Relaxed structures from a DFT study of these cases:
- Br in place of one Rh atom 1.2 Å below the Rh(110) surface
- Br in place of one Rh atom 4.0 Å below the Rh(110) surface
- Br in place of one Rh atom 5.2 Å below the Rh(110) surface

They can include metastable forms, forms that only their symmetry keeps from distorting, and reference structures, such as a clean host or a free molecule. Many lattices were held, and may come from another functional. Learned potentials proposed many of the starting structures, and made any amorphous part.

A slab (1 Br and 47 Rh atoms), relaxed in rev-vdW-DF2 with the first 12 atoms held:
48
Lattice="8.0755 0 0 -2.6918 7.6136 0 0 0 22.9" pbc="T T F"
Rh 5.832 0.634 5.5
Rh 1.346 1.903 5.5
Rh 4.935 3.172 5.5
Rh 0.449 4.441 5.5
Rh 4.038 5.71 5.5
Rh -0.449 6.979 5.5
Rh 0 0 6.846
Rh 3.589 1.269 6.846
Rh -0.897 2.538 6.846
Rh 2.692 3.807 6.846
Rh -1.794 5.076 6.846
Rh 1.794 6.345 6.846
Rh 5.828 0.634 8.139
Rh 1.347 1.903 8.14
Rh 4.936 3.171 8.143
Rh 0.45 4.44 8.144
Rh 4.038 5.71 8.144
Rh -0.448 6.98 8.148
Rh 3.588 1.268 9.531
Rh 7.174 2.539 9.53
Rh 2.695 3.808 9.529
Rh -1.792 5.076 9.54
Rh 1.792 6.345 9.527
Rh -2.688 7.609 9.529
Rh 5.834 0.635 10.801
Rh 1.342 1.905 10.809
Rh 4.923 3.173 10.822
Rh 0.447 4.441 10.813
Rh 4.041 5.712 10.814
Rh -0.438 6.983 10.834
Rh 3.589 1.269 12.18
Rh -0.897 2.542 12.171
Rh 2.688 3.811 12.166
Rh -1.787 5.077 12.22
Rh 1.79 6.342 12.178
Rh -2.686 7.604 12.181
Rh 5.823 0.642 13.516
Rh 4.951 3.195 13.544
Rh 0.429 4.453 13.542
Rh 4.061 5.688 13.49
Rh 1.348 1.885 13.57
Rh -0.446 6.952 13.567
Rh -0.897 2.54 14.731
Rh 2.691 3.784 14.748
Rh 8.047 0.028 14.788
Rh 3.585 1.277 14.766
Rh 1.808 6.35 14.799
Br 3.727 6.663 16.443

A slab (1 Br and 47 Rh atoms), relaxed in rev-vdW-DF2 with the first 12 atoms held:
48
Lattice="8.0755 0 0 -2.6918 7.6136 0 0 0 22.9" pbc="T T F"
Rh 5.832 0.634 5.5
Rh 1.346 1.903 5.5
Rh 4.935 3.172 5.5
Rh 0.449 4.441 5.5
Rh 4.038 5.71 5.5
Rh -0.449 6.979 5.5
Rh 0 0 6.846
Rh 3.589 1.269 6.846
Rh -0.897 2.538 6.846
Rh 2.692 3.807 6.846
Rh -1.794 5.076 6.846
Rh 1.794 6.345 6.846
Rh 5.831 0.635 8.141
Rh 1.35 1.904 8.137
Rh 4.933 3.172 8.146
Rh 0.449 4.441 8.141
Rh 4.037 5.712 8.143
Rh -0.45 6.98 8.142
Rh 0.004 0 9.532
Rh 3.589 1.269 9.53
Rh 7.175 2.542 9.532
Rh 2.695 3.808 9.526
Rh -1.794 5.077 9.537
Rh 1.789 6.341 9.531
Rh 5.834 0.632 10.812
Rh 1.347 1.902 10.804
Rh 4.926 3.168 10.829
Rh 0.446 4.438 10.822
Rh 4.04 5.712 10.81
Rh -0.436 6.979 10.823
Rh 3.591 1.269 12.176
Rh -0.897 2.542 12.175
Rh 2.698 3.809 12.17
Rh 6.27 5.075 12.211
Rh 1.795 6.339 12.176
Rh 5.384 7.608 12.174
Rh 1.352 1.894 13.538
Rh 0.416 4.457 13.474
Rh 4.065 5.702 13.534
Rh -0.467 6.971 13.54
Rh 5.828 0.639 13.578
Rh 4.93 3.201 13.563
Rh 0.002 0.001 14.739
Rh 3.594 1.263 14.766
Rh 7.171 2.502 14.77
Rh 2.731 3.786 14.778
Rh 1.797 6.375 14.78
Br 0.603 4.139 16.175

A slab (1 Br and 47 Rh atoms), relaxed in rev-vdW-DF2 with the first 12 atoms held:
48
Lattice="8.0755 0 0 -2.6918 7.6136 0 0 0 22.9" pbc="T T F"
Rh 5.832 0.634 5.5
Rh 1.346 1.903 5.5
Rh 4.935 3.172 5.5
Rh 0.449 4.441 5.5
Rh 4.038 5.71 5.5
Rh -0.449 6.979 5.5
Rh 0 0 6.846
Rh 3.589 1.269 6.846
Rh -0.897 2.538 6.846
Rh 2.692 3.807 6.846
Rh -1.794 5.076 6.846
Rh 1.794 6.345 6.846
Rh 5.831 0.635 8.141
Rh 1.345 1.904 8.141
Rh 4.935 3.172 8.131
Rh 0.449 4.441 8.141
Rh 4.039 5.71 8.141
Rh -0.449 6.979 8.141
Rh -0.001 0.001 9.535
Rh 3.577 1.268 9.543
Rh 7.175 2.539 9.531
Rh 2.695 3.806 9.531
Rh -1.783 5.077 9.543
Rh 1.795 6.344 9.535
Rh 5.832 0.638 10.811
Rh 1.341 1.907 10.814
Rh 4.935 3.172 10.833
Rh 0.453 4.438 10.814
Rh 4.038 5.706 10.811
Rh -0.449 6.979 10.83
Rh 0.011 0 12.177
Rh 3.613 1.297 12.17
Rh 7.152 2.549 12.173
Rh 2.718 3.796 12.173
Rh 6.257 5.048 12.17
Rh 1.784 6.345 12.177
Rh 5.833 0.637 13.526
Rh 4.037 5.708 13.526
Rh 1.338 1.91 13.559
Rh 0.457 4.434 13.559
Rh -0.449 6.979 13.596
Rh 3.598 1.275 14.731
Rh 7.162 2.532 14.739
Rh 2.709 3.813 14.739
Rh 6.272 5.069 14.731
Rh 1.812 6.352 14.754
Rh 5.367 7.606 14.754
Br 4.935 3.172 15.947

A slab (1 Br and 47 Rh atoms), relaxed in rev-vdW-DF2 with the first 12 atoms held:
48
Lattice="8.0755 0 0 -2.6918 7.6136 0 0 0 22.9" pbc="T T F"
Rh 5.832 0.634 5.5
Rh 1.346 1.903 5.5
Rh 4.935 3.172 5.5
Rh 0.449 4.441 5.5
Rh 4.038 5.71 5.5
Rh -0.449 6.979 5.5
Rh 0 0 6.846
Rh 3.589 1.269 6.846
Rh -0.897 2.538 6.846
Rh 2.692 3.807 6.846
Rh -1.794 5.076 6.846
Rh 1.794 6.345 6.846
Rh 1.352 1.904 8.138
Rh 4.935 3.172 8.083
Rh 0.443 4.441 8.139
Rh -0.449 6.979 8.138
Rh 5.836 0.629 8.156
Rh 4.034 5.716 8.156
Rh 3.561 1.224 9.54
Rh -0.848 2.521 9.542
Rh 2.642 3.825 9.542
Rh -1.767 5.121 9.54
Rh 0.013 0.007 9.552
Rh 1.782 6.338 9.552
Br 4.934 3.171 10.625
Rh 5.845 0.598 10.846
Rh 4.026 5.747 10.846
Rh -0.449 6.979 10.85
Rh 1.361 1.905 10.852
Rh 0.433 4.439 10.852
Rh 0.004 0.004 12.215
Rh 3.566 1.245 12.245
Rh -1.771 5.1 12.244
Rh 1.791 6.34 12.215
Rh -0.86 2.535 12.25
Rh 2.655 3.81 12.25
Rh 5.827 0.649 13.584
Rh 1.356 1.899 13.617
Rh 0.439 4.446 13.617
Rh 4.043 5.695 13.584
Rh -0.449 6.979 13.617
Rh 4.935 3.172 13.739
Rh 3.572 1.252 14.825
Rh -0.886 2.529 14.828
Rh 2.68 3.816 14.828
Rh -1.778 5.092 14.824
Rh 1.806 6.348 14.806
Rh 5.373 7.61 14.806

A slab (1 Br and 47 Rh atoms), relaxed in rev-vdW-DF2 with the first 12 atoms held:
48
Lattice="8.0755 0 0 -2.6918 7.6136 0 0 0 22.9" pbc="T T F"
Rh 5.832 0.634 5.5
Rh 1.346 1.903 5.5
Rh 4.935 3.172 5.5
Rh 0.449 4.441 5.5
Rh 4.038 5.71 5.5
Rh -0.449 6.979 5.5
Rh 0 0 6.846
Rh 3.589 1.269 6.846
Rh -0.897 2.538 6.846
Rh 2.692 3.807 6.846
Rh -1.794 5.076 6.846
Rh 1.794 6.345 6.846
Rh 5.836 0.638 8.145
Rh 1.326 1.878 8.12
Rh 4.967 3.166 8.115
Rh 0.416 4.448 8.115
Rh 4.058 5.736 8.119
Rh -0.453 6.976 8.145
Rh 0 0 9.55
Rh 3.6 1.234 9.546
Rh -0.882 2.54 9.549
Rh 6.265 5.074 9.549
Rh 1.783 6.38 9.546
Br 2.691 3.811 9.818
Rh 5.844 0.641 10.84
Rh -0.46 6.973 10.84
Rh 1.322 1.856 10.859
Rh 4.986 3.151 10.859
Rh 0.396 4.464 10.86
Rh 4.063 5.758 10.86
Rh 0 0.001 12.23
Rh 3.592 1.267 12.203
Rh -0.889 2.54 12.228
Rh 6.273 5.075 12.228
Rh 1.792 6.348 12.203
Rh 2.692 3.807 12.31
Rh 5.827 0.637 13.6
Rh 1.339 1.898 13.613
Rh 4.942 3.17 13.631
Rh 0.441 4.445 13.631
Rh 4.044 5.717 13.614
Rh -0.444 6.978 13.6
Rh 0 0.001 14.817
Rh 3.588 1.268 14.802
Rh 7.177 2.534 14.816
Rh -1.794 5.081 14.817
Rh 1.795 6.347 14.802
Rh 2.692 3.808 14.853
